Relaxed structures from a DFT study of interstitial H in amorphous In-Zn oxide (In:Zn = 1:5)

They can include metastable forms and reference structures, such as a clean host or a free molecule. Learned potentials proposed many of the starting structures, and made any amorphous part.

A periodic cell (HIn12O78Zn60, charge +1), relaxed in r2SCAN:
151
Lattice="12.2446 0 0 0 12.2446 0 0 0 12.2446" pbc="T T T"
Zn 3.721 5.966 0.039
O 9.195 11.121 0.111
O 5.81 11.185 0.395
Zn 7.387 10.225 0.457
In 9.581 6.152 0.568
Zn 7.723 3.219 0.653
O 3.922 7.899 0.763
In 5.928 1.014 0.926
Zn 11.896 1.608 0.851
O 5.715 3.184 0.994
O 0.634 6.909 1.031
O 0.804 0.06 1.173
O 10.052 8.082 1.23
O 1.017 3.018 1.284
Zn 3.97 11.102 1.266
O 3.913 0.835 1.643
Zn 0.332 4.945 1.647
In 5.73 6.803 1.643
Zn 2.222 7.896 1.649
Zn 11.829 8.579 1.646
O 1.271 9.634 1.598
Zn 2.154 1.537 1.864
O 7.826 6.376 1.914
O 10.44 1.175 2.031
O 4.069 5.384 2.027
O 10.607 5.067 2.102
In 9.62 11.413 2.173
O 7.948 10.04 2.343
Zn 10.223 3.152 2.446
O 8.286 3.164 2.516
Zn 8.509 8.182 2.46
Zn 5 3.723 2.748
O 11.105 10.059 2.907
O 6.313 0.636 3.042
O 4.485 10.632 3.069
In 0.771 11.136 3.096
Zn 6.467 10.892 3.217
Zn 8.096 4.986 3.299
Zn 2.748 5.694 3.522
O 2.578 7.662 3.536
O 5.718 7.76 3.49
O 2.213 0.417 3.601
O 0.887 5.102 3.587
Zn 7.772 1.7 3.755
Zn 4.09 8.881 3.768
In 4.293 0.531 3.874
Zn 11.065 5.776 3.932
O 8.982 0.119 3.992
O 6.288 4.653 4.028
Zn 10.671 1.091 4.088
O 4.143 2.646 4.138
O 11.084 2.956 4.218
O 8.884 7.969 4.358
Zn 10.513 8.996 4.468
O 12.004 12.211 4.664
Zn 5.473 6.249 4.765
Zn 1.203 8.148 4.768
Zn 0.483 3.786 4.933
O 9.343 5.125 4.854
O 11.641 7.392 4.87
Zn 7.072 8.492 4.87
O 1.264 10.074 4.985
O 6.941 10.375 5.03
Zn 1.446 0.804 5.269
O 3.719 5.513 5.331
O 7.977 2.517 5.538
Zn 8.654 11.226 5.512
Zn 9.832 3.372 5.685
O 4.103 8.866 5.736
Zn 6.822 4.042 5.756
Zn 8.841 6.674 5.899
O 1.625 2.613 5.987
In 3.593 3.438 5.992
O 6.852 6.938 6.037
O 10.194 10.129 6.032
O 4.24 11.83 5.975
Zn 2.809 10.357 6.107
Zn 5.47 10.249 6.248
Zn 12.018 10.874 6.194
O 11.79 4.676 6.493
Zn 3.458 7.135 6.466
O 1.571 7.659 6.682
Zn 7.094 1.494 6.975
O 5.245 2.299 7.006
In 11.998 6.633 6.956
O 10.568 2.232 7.149
O 0.933 12.235 7.064
O 8.156 12.091 7.161
Zn 0.216 1.76 7.269
O 9.967 7.164 7.497
O 6.738 4.698 7.553
Zn 4.639 0.499 7.734
Zn 10.073 9.135 7.677
O 6.271 9.306 7.745
Zn 6.296 6.742 7.887
Zn 9.462 0.969 8.135
O 3.338 4.141 8.098
O 11.927 9.714 8.13
O 2.861 10.035 8.133
Zn 11.322 3.875 8.181
O 4.228 7.008 8.295
Zn 5.244 3.72 8.444
Zn 7.327 10.797 8.372
Zn 8.158 3.931 8.592
Zn 4.545 9.006 8.558
Zn 1.958 11.723 8.616
O 7.893 2.072 8.738
In 1.393 8.616 8.663
O 3.18 0.934 8.905
O 0.454 2.711 9.012
O 0.76 6.559 8.964
Zn 2.425 2.73 9.08
Zn 2.812 5.799 9.098
O 5.984 12.024 9.079
O 9.849 4.552 9.213
H 8.235 8.782 9.216
O 8.842 9.546 9.218
Zn 9.432 6.508 9.329
O 7.423 6.681 9.528
O 10.296 0.153 9.648
Zn 11.461 10.881 9.601
Zn 11.92 1.314 10.121
Zn 6.658 1.557 10.151
O 5.915 3.647 10.225
O 0.896 12.021 10.254
O 5.083 9.252 10.415
Zn 5.29 11.238 10.727
Zn 6.94 5.168 10.837
Zn 6.367 7.861 10.807
O 1.711 8.574 10.759
Zn 3.125 0.672 10.927
O 10.393 7.077 10.933
Zn 10.365 3.868 11.026
O 2.406 5.536 11.018
O 2.758 2.644 11.076
In 0.432 6.738 11.114
O 5.034 1.121 11.21
O 11.569 9.847 11.244
Zn 9.378 0.606 11.432
Zn 3.487 8.944 11.426
O 10.803 2.047 11.53
In 9.711 9.093 11.503
Zn 4.599 3.086 11.589
Zn 1.389 3.802 11.671
O 11.964 4.783 11.683
O 3.16 11.019 11.736
O 8.611 4.581 11.799
O 5.675 6.247 11.849
O 7.705 1.488 11.927
O 7.758 8.528 11.925
In 1.057 10.72 11.99

A periodic cell (HIn12O78Zn60, charge +1), relaxed in HSE06:
151
Lattice="12.2446 0 0 0 12.2446 0 0 0 12.2446" pbc="T T T"
Zn 3.718 6.001 0.036
O 9.219 11.13 0.125
O 5.819 11.193 0.392
Zn 7.41 10.253 0.456
Zn 7.719 3.213 0.648
In 9.576 6.157 0.572
O 3.909 7.906 0.767
In 5.92 1.014 0.923
Zn 11.899 1.615 0.855
O 5.713 3.173 0.993
O 0.633 6.92 1.019
O 0.8 0.064 1.189
O 10.047 8.078 1.225
O 1.023 3.02 1.285
Zn 3.985 11.11 1.266
O 3.917 0.839 1.645
Zn 0.32 4.955 1.646
Zn 11.826 8.592 1.622
O 1.268 9.651 1.601
In 5.716 6.79 1.655
Zn 2.21 7.911 1.656
Zn 2.151 1.526 1.875
O 7.815 6.388 1.902
O 10.436 1.178 2.025
O 4.071 5.388 2.033
O 10.597 5.076 2.098
In 9.629 11.412 2.177
O 7.955 10.052 2.34
O 8.284 3.168 2.511
Zn 10.214 3.159 2.458
Zn 8.507 8.19 2.454
Zn 5 3.721 2.751
O 11.106 10.063 2.902
O 6.307 0.638 3.035
O 4.492 10.633 3.072
In 0.774 11.131 3.102
Zn 6.473 10.897 3.219
Zn 8.094 4.992 3.287
Zn 2.745 5.7 3.534
O 2.57 7.664 3.537
O 5.717 7.755 3.482
O 2.228 0.396 3.601
O 0.882 5.1 3.585
Zn 7.775 1.695 3.744
Zn 4.093 8.877 3.767
In 4.296 0.527 3.865
Zn 11.064 5.772 3.937
O 8.99 0.117 3.983
O 6.291 4.66 4.024
Zn 10.685 1.085 4.066
O 4.15 2.634 4.148
O 11.081 2.953 4.219
O 8.884 7.971 4.35
Zn 10.516 8.993 4.468
O 12.02 12.216 4.647
Zn 5.476 6.249 4.764
Zn 1.201 8.148 4.779
Zn 0.481 3.785 4.934
O 9.337 5.123 4.853
O 11.639 7.388 4.879
Zn 7.074 8.483 4.868
O 1.26 10.074 4.985
O 6.944 10.365 5.026
Zn 1.465 0.792 5.269
O 3.725 5.501 5.337
O 7.974 2.513 5.53
Zn 8.653 11.227 5.509
Zn 9.828 3.359 5.676
Zn 6.851 4.053 5.745
O 4.097 8.858 5.732
Zn 8.85 6.68 5.893
O 1.637 2.609 5.97
In 3.599 3.427 5.992
O 6.857 6.932 6.04
O 10.203 10.131 6.027
O 4.23 11.83 5.971
Zn 2.808 10.344 6.115
Zn 5.462 10.253 6.229
Zn 12.019 10.885 6.183
O 11.8 4.68 6.499
Zn 3.448 7.131 6.471
O 1.559 7.65 6.692
Zn 7.096 1.502 6.973
O 5.234 2.289 7.01
In 11.998 6.627 6.956
O 10.567 2.233 7.149
O 0.926 12.238 7.059
O 8.153 12.092 7.153
Zn 0.219 1.77 7.254
O 6.745 4.691 7.546
O 9.982 7.164 7.497
Zn 4.626 0.496 7.74
Zn 10.088 9.135 7.675
O 6.25 9.327 7.738
Zn 6.295 6.728 7.888
Zn 9.457 0.964 8.136
O 3.339 4.126 8.093
O 2.838 10.019 8.136
Zn 11.313 3.869 8.178
O 11.926 9.714 8.161
O 4.226 6.999 8.293
Zn 5.25 3.719 8.435
Zn 7.324 10.8 8.365
Zn 8.152 3.92 8.605
Zn 4.537 8.999 8.555
Zn 1.935 11.712 8.616
O 7.891 2.066 8.735
In 1.377 8.607 8.666
O 3.164 0.913 8.909
O 0.451 2.702 9.001
O 0.752 6.556 8.962
Zn 2.421 2.717 9.078
Zn 2.807 5.787 9.094
O 5.986 12.028 9.083
O 9.845 4.549 9.216
H 8.249 8.79 9.214
O 8.848 9.553 9.203
Zn 9.434 6.505 9.334
O 7.421 6.681 9.531
Zn 11.457 10.873 9.637
O 10.294 0.153 9.651
Zn 11.911 1.312 10.11
Zn 6.664 1.543 10.153
O 5.928 3.654 10.217
O 0.883 12.012 10.265
O 5.066 9.248 10.414
O 1.704 8.544 10.743
Zn 5.293 11.227 10.726
Zn 6.37 7.875 10.812
Zn 3.128 0.674 10.923
Zn 6.932 5.184 10.854
O 10.393 7.078 10.942
Zn 10.373 3.88 11.035
O 2.413 5.532 11.02
O 2.764 2.644 11.069
In 0.441 6.729 11.111
O 5.034 1.112 11.213
O 11.573 9.851 11.291
Zn 9.387 0.615 11.444
Zn 3.468 8.954 11.426
O 10.815 2.053 11.53
In 9.721 9.088 11.515
Zn 4.614 3.07 11.572
Zn 1.407 3.805 11.686
O 11.976 4.791 11.688
O 3.144 11.017 11.745
O 8.613 4.591 11.81
O 7.7 1.48 11.931
O 5.676 6.268 11.866
O 7.77 8.569 11.896
In 1.052 10.747 12.009

A periodic cell (HIn12O78Zn60, net moment 1 μB), relaxed in r2SCAN:
151
Lattice="12.2446 0 0 0 12.2446 0 0 0 12.2446" pbc="T T T"
Zn 3.727 5.972 0.009
O 9.184 11.161 0.113
Zn 7.398 10.226 0.448
O 5.817 11.181 0.402
In 9.558 6.175 0.547
Zn 7.701 3.222 0.647
O 3.912 7.89 0.763
In 5.906 1.004 0.907
Zn 11.892 1.626 0.891
O 5.693 3.169 0.996
O 0.63 6.916 1.023
O 0.788 0.065 1.196
O 10.042 8.101 1.195
O 1.031 3.029 1.282
Zn 3.969 11.081 1.276
Zn 0.336 4.948 1.608
In 5.72 6.82 1.618
Zn 2.209 7.919 1.644
Zn 11.806 8.612 1.606
O 1.245 9.645 1.588
O 3.903 0.824 1.656
Zn 2.149 1.53 1.864
O 7.812 6.379 1.914
O 4.055 5.386 2.019
O 10.445 1.207 2.088
O 10.616 5.069 2.064
In 9.617 11.431 2.171
O 7.945 10.051 2.339
Zn 8.509 8.193 2.432
O 8.265 3.167 2.507
Zn 10.202 3.179 2.488
Zn 4.973 3.731 2.741
O 11.094 10.075 2.901
O 6.3 0.64 3.027
O 4.484 10.633 3.081
In 0.756 11.148 3.1
Zn 6.469 10.904 3.215
Zn 8.046 4.981 3.297
Zn 2.738 5.713 3.513
O 2.576 7.681 3.533
O 5.712 7.744 3.486
O 2.201 0.431 3.62
O 0.87 5.1 3.575
Zn 7.766 1.688 3.738
Zn 4.104 8.882 3.789
In 4.286 0.533 3.88
Zn 11.114 5.846 3.852
O 8.966 0.103 4
O 6.263 4.624 4.044
O 4.135 2.655 4.149
Zn 10.636 1.098 4.153
O 10.988 2.973 4.309
O 8.879 7.98 4.332
Zn 10.5 9.015 4.458
O 9.4 5.204 4.727
O 11.979 12.202 4.685
Zn 5.497 6.237 4.787
O 11.659 7.429 4.849
Zn 1.216 8.192 4.771
Zn 7.07 8.509 4.844
Zn 0.43 3.816 4.951
O 1.29 10.113 4.997
O 6.944 10.389 5.026
Zn 1.421 0.793 5.289
O 3.707 5.532 5.322
O 7.944 2.478 5.512
Zn 8.65 11.23 5.545
Zn 9.778 3.499 5.747
Zn 6.597 3.836 5.768
O 4.133 8.886 5.756
Zn 8.828 6.673 5.875
O 1.589 2.623 5.97
In 3.539 3.458 5.99
O 6.858 6.973 6.034
O 10.179 10.11 6.031
O 4.276 11.839 5.974
Zn 2.841 10.376 6.123
Zn 12.015 10.857 6.235
Zn 5.522 10.274 6.3
O 11.834 4.721 6.528
Zn 3.456 7.157 6.463
O 1.576 7.703 6.684
O 5.271 2.33 6.946
H 9.035 4.494 6.9
Zn 7.125 1.433 6.985
In 11.993 6.69 6.952
O 0.911 0.017 7.088
O 10.574 2.275 7.147
O 8.198 12.066 7.219
Zn 0.204 1.789 7.289
O 6.607 4.708 7.51
O 9.952 7.169 7.474
Zn 4.703 0.491 7.734
Zn 9.975 9.131 7.691
O 6.308 9.347 7.788
Zn 6.282 6.734 7.875
Zn 9.46 1.032 8.146
O 3.32 4.16 8.079
O 11.93 9.745 8.091
Zn 11.34 3.927 8.215
O 2.869 10.075 8.151
Zn 8.234 3.995 8.345
O 4.218 7.034 8.292
Zn 5.216 3.706 8.461
Zn 4.566 9.03 8.562
Zn 7.497 10.702 8.55
Zn 1.94 11.764 8.634
O 7.883 2.158 8.708
In 1.376 8.672 8.675
O 3.221 0.969 8.83
O 0.459 2.739 9.026
O 0.757 6.598 8.954
Zn 2.429 2.735 9.066
Zn 2.793 5.829 9.079
O 6.065 12.023 9.089
O 9.86 4.576 9.256
Zn 9.39 6.548 9.316
O 9.142 9.805 9.319
O 7.398 6.602 9.516
Zn 11.057 10.78 9.513
O 10.365 0.296 9.654
Zn 6.642 1.575 10.125
Zn 11.985 1.32 10.181
O 5.867 3.606 10.24
O 5.097 9.251 10.422
O 1.124 12.212 10.382
Zn 6.42 7.864 10.741
Zn 5.278 11.25 10.725
Zn 6.922 5.123 10.808
O 1.695 8.589 10.766
Zn 3.049 0.671 10.898
O 10.391 7.086 10.915
Zn 10.346 3.87 11.037
O 2.395 5.56 11
O 2.751 2.676 11.057
In 0.423 6.752 11.103
O 4.979 1.085 11.197
O 11.542 9.935 11.207
Zn 9.385 0.645 11.438
Zn 3.491 8.946 11.426
In 9.666 9.107 11.395
O 10.814 2.071 11.575
Zn 4.568 3.066 11.603
Zn 1.378 3.813 11.645
O 11.964 4.792 11.67
O 8.594 4.584 11.81
O 5.675 6.241 11.83
O 3.17 10.953 11.773
O 7.681 1.502 11.899
O 7.744 8.506 11.953
In 1.041 10.741 11.958

A periodic cell (HIn12O78Zn60, net moment 1 μB), relaxed in HSE06:
151
Lattice="12.2446 0 0 0 12.2446 0 0 0 12.2446" pbc="T T T"
Zn 3.719 6.006 0.01
O 9.197 11.165 0.124
O 5.822 11.193 0.399
Zn 7.412 10.249 0.452
Zn 7.697 3.22 0.648
In 9.553 6.177 0.556
O 3.9 7.898 0.771
In 5.897 1.006 0.904
Zn 11.893 1.63 0.885
O 5.689 3.16 0.994
O 0.626 6.933 1.011
O 0.783 0.069 1.212
O 10.032 8.097 1.186
O 1.029 3.032 1.286
Zn 3.981 11.098 1.276
Zn 0.316 4.965 1.616
In 5.707 6.807 1.629
Zn 11.799 8.627 1.57
O 1.242 9.662 1.59
O 3.906 0.835 1.661
Zn 2.195 7.934 1.653
Zn 2.141 1.522 1.877
O 7.798 6.38 1.912
O 4.058 5.39 2.028
O 10.426 1.199 2.054
O 10.597 5.089 2.083
In 9.622 11.416 2.17
O 7.946 10.054 2.34
Zn 8.507 8.194 2.423
O 8.267 3.171 2.51
Zn 10.198 3.183 2.481
Zn 4.971 3.727 2.744
O 11.096 10.073 2.896
O 6.294 0.642 3.022
O 4.49 10.635 3.083
In 0.763 11.137 3.106
Zn 6.473 10.91 3.221
Zn 8.04 4.982 3.299
Zn 2.738 5.722 3.526
O 2.569 7.686 3.537
O 5.71 7.738 3.479
O 2.217 0.409 3.62
O 0.871 5.104 3.573
Zn 7.777 1.673 3.722
Zn 4.106 8.88 3.789
In 4.29 0.532 3.873
Zn 11.111 5.829 3.885
O 8.983 0.098 3.987
Zn 10.669 1.082 4.092
O 6.263 4.621 4.051
O 4.141 2.644 4.163
O 11.02 2.959 4.266
O 8.884 7.968 4.322
Zn 10.504 9.007 4.46
O 11.999 12.2 4.667
O 9.377 5.174 4.779
Zn 5.504 6.235 4.788
Zn 1.213 8.189 4.785
Zn 7.076 8.501 4.827
Zn 0.434 3.809 4.943
O 11.655 7.42 4.865
O 1.292 10.109 4.998
O 6.954 10.379 5.025
Zn 1.437 0.786 5.284
O 3.714 5.523 5.332
O 7.941 2.453 5.513
Zn 8.662 11.229 5.539
Zn 9.765 3.391 5.704
Zn 6.606 3.817 5.763
O 4.133 8.88 5.754
Zn 8.83 6.692 5.884
O 1.603 2.619 5.955
In 3.541 3.454 5.992
O 6.858 6.982 6.035
O 10.195 10.109 6.029
O 4.279 11.838 5.974
Zn 2.847 10.366 6.13
Zn 12.023 10.863 6.229
Zn 5.525 10.268 6.287
O 11.855 4.727 6.521
Zn 3.449 7.157 6.471
O 1.567 7.694 6.696
H 9 4.63 6.76
O 5.273 2.332 6.945
Zn 7.13 1.422 7
In 11.996 6.681 6.957
O 0.911 0.021 7.077
O 10.569 2.269 7.148
O 8.206 12.055 7.215
Zn 0.209 1.795 7.275
O 6.643 4.706 7.497
O 9.972 7.18 7.48
Zn 4.683 0.493 7.738
Zn 10.011 9.143 7.702
O 6.294 9.354 7.793
Zn 6.287 6.743 7.876
O 3.326 4.148 8.077
O 11.943 9.763 8.121
Zn 9.463 1.018 8.158
Zn 11.324 3.916 8.185
O 2.852 10.062 8.154
O 4.218 7.027 8.293
Zn 5.231 3.717 8.447
Zn 8.219 3.988 8.382
Zn 7.497 10.698 8.541
Zn 4.556 9.026 8.567
Zn 1.918 11.756 8.633
O 7.888 2.146 8.707
In 1.367 8.665 8.678
O 3.202 0.956 8.835
O 0.453 2.738 9.01
O 0.752 6.598 8.955
Zn 2.422 2.731 9.068
Zn 2.789 5.821 9.08
O 6.067 12.029 9.085
O 9.851 4.581 9.227
Zn 9.388 6.554 9.32
O 9.156 9.798 9.327
O 7.391 6.605 9.522
Zn 11.064 10.774 9.561
O 10.36 0.288 9.671
Zn 6.651 1.568 10.133
Zn 11.973 1.326 10.164
O 5.878 3.616 10.23
O 5.081 9.255 10.425
O 1.102 12.201 10.384
Zn 5.282 11.251 10.722
Zn 6.911 5.141 10.829
Zn 6.416 7.878 10.753
O 1.693 8.563 10.75
Zn 3.039 0.674 10.894
O 10.386 7.082 10.925
Zn 10.353 3.893 11.029
O 2.398 5.554 11.004
O 2.75 2.676 11.053
In 0.429 6.746 11.101
O 4.975 1.077 11.198
O 11.544 9.925 11.261
Zn 3.474 8.961 11.433
In 9.665 9.099 11.395
Zn 9.394 0.657 11.461
O 10.823 2.088 11.567
Zn 4.58 3.048 11.581
Zn 1.389 3.819 11.667
O 11.968 4.807 11.683
O 8.597 4.595 11.82
O 5.67 6.26 11.848
O 3.148 10.959 11.784
O 7.675 1.499 11.91
O 7.747 8.535 11.941
In 1.033 10.768 11.977

A periodic cell (HIn12O78Zn60, charge -1), relaxed in r2SCAN:
151
Lattice="12.2446 0 0 0 12.2446 0 0 0 12.2446" pbc="T T T"
Zn 3.743 5.968 0.003
O 9.187 11.16 0.124
O 5.82 11.168 0.408
In 9.544 6.183 0.534
Zn 7.408 10.218 0.456
Zn 7.699 3.223 0.641
O 3.918 7.897 0.761
In 5.913 0.995 0.909
Zn 11.892 1.624 0.909
O 5.69 3.158 1.007
O 0.634 6.929 1.023
O 0.79 0.057 1.197
O 10.035 8.107 1.198
O 1.044 3.017 1.283
Zn 3.971 11.076 1.279
Zn 0.337 4.943 1.593
In 5.724 6.833 1.616
Zn 2.214 7.92 1.643
Zn 11.803 8.605 1.615
O 1.244 9.643 1.592
O 3.908 0.817 1.657
Zn 2.155 1.524 1.862
O 7.808 6.403 1.897
O 10.626 5.062 2.007
O 4.061 5.391 2.017
O 10.443 1.195 2.094
In 9.62 11.431 2.185
O 7.952 10.046 2.345
O 8.263 3.158 2.495
Zn 10.203 3.191 2.495
Zn 8.527 8.187 2.475
Zn 4.983 3.736 2.748
O 11.096 10.069 2.912
O 6.304 0.625 3.025
O 4.485 10.628 3.083
In 0.754 11.147 3.101
Zn 6.47 10.888 3.217
Zn 8.055 4.99 3.265
Zn 2.737 5.708 3.51
O 2.587 7.68 3.531
O 5.726 7.757 3.49
O 2.208 0.425 3.615
O 0.874 5.099 3.559
Zn 7.761 1.69 3.733
Zn 11.113 5.846 3.824
Zn 4.113 8.879 3.797
In 4.292 0.533 3.882
O 8.968 0.11 4.012
O 6.271 4.644 4.026
Zn 10.634 1.116 4.173
O 4.146 2.653 4.151
O 11.005 2.98 4.29
O 8.88 8 4.373
Zn 10.508 9.014 4.484
O 9.422 5.227 4.622
O 11.983 12.207 4.68
Zn 5.497 6.248 4.78
O 11.675 7.432 4.835
Zn 1.224 8.191 4.767
Zn 0.422 3.816 4.947
Zn 7.083 8.506 4.907
O 1.291 10.111 4.994
O 6.943 10.391 5.031
Zn 1.424 0.805 5.278
O 3.709 5.53 5.32
O 7.902 2.487 5.499
Zn 8.647 11.239 5.556
Zn 9.725 3.509 5.739
Zn 6.647 3.918 5.773
O 4.132 8.885 5.762
Zn 8.848 6.588 5.874
O 1.603 2.623 5.959
In 3.557 3.451 6.001
O 6.868 6.946 6.043
O 10.185 10.131 6.044
O 4.263 11.835 5.973
Zn 2.834 10.376 6.129
Zn 12.019 10.87 6.235
Zn 5.514 10.291 6.299
O 11.886 4.716 6.54
Zn 3.455 7.152 6.465
O 1.578 7.707 6.684
H 9.016 4.629 6.903
In 11.999 6.683 6.946
Zn 7.098 1.457 6.983
O 5.228 2.285 6.979
O 0.939 0.011 7.074
O 10.592 2.237 7.125
O 8.178 12.085 7.217
Zn 0.213 1.783 7.285
O 6.497 4.702 7.519
O 9.976 7.181 7.475
Zn 9.984 9.129 7.694
Zn 4.691 0.474 7.752
O 6.31 9.368 7.779
Zn 6.261 6.679 7.877
Zn 9.448 1.053 8.144
O 3.293 4.149 8.089
O 11.939 9.764 8.1
Zn 11.289 3.899 8.179
Zn 8.266 4.009 8.246
O 2.873 10.073 8.156
O 4.206 7.038 8.297
Zn 5.189 3.664 8.486
Zn 7.501 10.716 8.546
Zn 4.576 9.025 8.554
Zn 1.924 11.754 8.643
O 7.869 2.187 8.696
In 1.377 8.674 8.678
O 3.21 0.95 8.853
O 0.45 2.73 9.027
O 0.77 6.61 8.96
Zn 2.411 2.72 9.067
Zn 2.783 5.821 9.075
O 6.067 12.022 9.1
O 9.887 4.561 9.297
Zn 9.408 6.505 9.3
O 9.144 9.817 9.315
O 7.405 6.593 9.508
Zn 11.051 10.796 9.515
O 10.341 0.303 9.664
Zn 6.649 1.59 10.123
Zn 11.969 1.324 10.177
O 5.847 3.599 10.263
O 5.101 9.247 10.418
O 1.105 12.202 10.385
Zn 6.426 7.855 10.724
Zn 5.29 11.247 10.73
Zn 6.927 5.111 10.787
O 1.694 8.6 10.774
Zn 3.05 0.659 10.904
O 10.394 7.088 10.912
Zn 10.36 3.869 11.05
O 2.405 5.561 11.002
O 2.751 2.661 11.062
In 0.424 6.75 11.105
O 4.982 1.075 11.205
O 11.538 9.937 11.204
Zn 3.495 8.945 11.42
In 9.666 9.106 11.387
Zn 9.387 0.646 11.451
O 10.82 2.068 11.592
Zn 4.56 3.053 11.621
Zn 1.386 3.805 11.641
O 11.991 4.792 11.68
O 8.582 4.585 11.814
O 5.682 6.241 11.826
O 3.168 10.952 11.777
O 7.679 1.497 11.901
O 7.744 8.512 11.931
In 1.038 10.733 11.959

A periodic cell (HIn12O78Zn60, charge -1), relaxed in HSE06:
151
Lattice="12.2446 0 0 0 12.2446 0 0 0 12.2446" pbc="T T T"
Zn 3.736 6 0.002
O 9.207 11.172 0.138
O 5.827 11.176 0.407
In 9.54 6.189 0.537
Zn 7.43 10.247 0.458
Zn 7.692 3.218 0.639
O 3.906 7.901 0.766
In 5.905 0.994 0.906
Zn 11.892 1.629 0.911
O 5.685 3.146 1.006
O 0.631 6.941 1.008
O 0.784 0.06 1.211
O 10.028 8.104 1.187
O 1.046 3.019 1.286
Zn 3.983 11.088 1.278
Zn 0.324 4.955 1.592
In 5.709 6.82 1.625
Zn 2.2 7.934 1.649
Zn 11.795 8.621 1.583
O 1.238 9.658 1.594
O 3.911 0.823 1.66
Zn 2.149 1.512 1.872
O 7.794 6.415 1.883
O 10.616 5.073 2.003
O 4.063 5.393 2.024
O 10.437 1.2 2.089
In 9.629 11.433 2.189
O 7.959 10.06 2.344
O 8.261 3.163 2.492
Zn 10.193 3.202 2.51
Zn 8.525 8.198 2.459
Zn 4.984 3.732 2.752
O 11.095 10.074 2.906
O 6.297 0.628 3.02
O 4.492 10.63 3.085
In 0.754 11.143 3.106
Zn 6.476 10.895 3.222
Zn 8.054 5.001 3.251
Zn 2.736 5.714 3.522
O 2.58 7.682 3.532
O 5.722 7.752 3.481
O 2.222 0.403 3.614
O 0.87 5.101 3.556
Zn 7.764 1.688 3.724
Zn 11.108 5.846 3.829
Zn 4.114 8.877 3.795
In 4.294 0.53 3.875
O 8.975 0.11 4.004
O 6.274 4.652 4.022
Zn 10.648 1.111 4.153
O 4.154 2.641 4.162
O 11.01 2.978 4.288
O 8.884 7.996 4.356
Zn 10.509 9.011 4.484
O 9.416 5.223 4.618
O 11.997 12.211 4.664
Zn 5.495 6.249 4.777
O 11.674 7.429 4.844
Zn 1.221 8.193 4.777
Zn 0.425 3.815 4.946
Zn 7.09 8.492 4.892
O 1.29 10.111 4.993
O 6.951 10.376 5.028
Zn 1.439 0.798 5.273
O 3.714 5.518 5.327
O 7.903 2.485 5.493
Zn 8.651 11.239 5.552
Zn 9.726 3.496 5.733
Zn 6.693 3.945 5.763
O 4.129 8.875 5.758
O 1.619 2.621 5.942
Zn 8.858 6.592 5.87
In 3.569 3.439 6.004
O 6.874 6.941 6.041
O 10.197 10.132 6.042
O 4.261 11.831 5.97
Zn 2.837 10.364 6.134
Zn 12.024 10.878 6.228
Zn 5.514 10.286 6.282
O 11.895 4.718 6.542
Zn 3.445 7.147 6.471
O 1.566 7.698 6.692
H 9.023 4.641 6.904
In 12 6.674 6.944
Zn 7.099 1.468 6.982
O 5.216 2.27 6.99
O 0.936 0.018 7.066
O 10.593 2.232 7.126
O 8.177 12.087 7.208
Zn 0.22 1.794 7.269
O 6.5 4.697 7.514
O 9.994 7.187 7.476
Zn 10.016 9.136 7.701
Zn 4.674 0.469 7.76
O 6.294 9.382 7.779
Zn 6.264 6.669 7.876
Zn 9.444 1.049 8.147
O 3.295 4.133 8.086
O 11.951 9.778 8.124
Zn 11.278 3.892 8.174
O 2.855 10.056 8.157
Zn 8.267 4.003 8.252
O 4.203 7.029 8.295
Zn 5.196 3.66 8.477
Zn 7.501 10.717 8.534
Zn 4.569 9.017 8.556
Zn 1.901 11.741 8.641
O 7.868 2.183 8.692
In 1.366 8.664 8.679
O 3.192 0.927 8.862
O 0.448 2.724 9.015
O 0.765 6.608 8.958
Zn 2.409 2.707 9.07
Zn 2.781 5.807 9.074
O 6.072 12.028 9.104
O 9.886 4.56 9.3
Zn 9.409 6.503 9.303
O 9.158 9.816 9.317
O 7.4 6.593 9.512
Zn 11.057 10.794 9.552
O 10.335 0.302 9.669
Zn 6.653 1.582 10.127
Zn 11.959 1.326 10.165
O 5.851 3.601 10.259
O 5.085 9.246 10.419
O 1.079 12.185 10.385
Zn 6.426 7.865 10.735
Zn 5.298 11.242 10.729
Zn 6.917 5.12 10.801
O 1.69 8.573 10.758
Zn 3.041 0.652 10.902
O 10.392 7.086 10.919
O 2.411 5.551 11.005
O 2.748 2.652 11.06
Zn 10.366 3.884 11.058
In 0.432 6.742 11.1
O 4.978 1.062 11.209
O 11.538 9.931 11.247
Zn 3.478 8.957 11.423
In 9.668 9.099 11.381
Zn 9.393 0.656 11.464
O 10.829 2.076 11.591
Zn 4.568 3.029 11.606
Zn 1.4 3.807 11.66
O 12.001 4.801 11.684
O 8.582 4.595 11.826
O 5.68 6.257 11.841
O 3.145 10.953 11.788
O 7.672 1.492 11.907
O 7.75 8.549 11.912
In 1.027 10.755 11.976
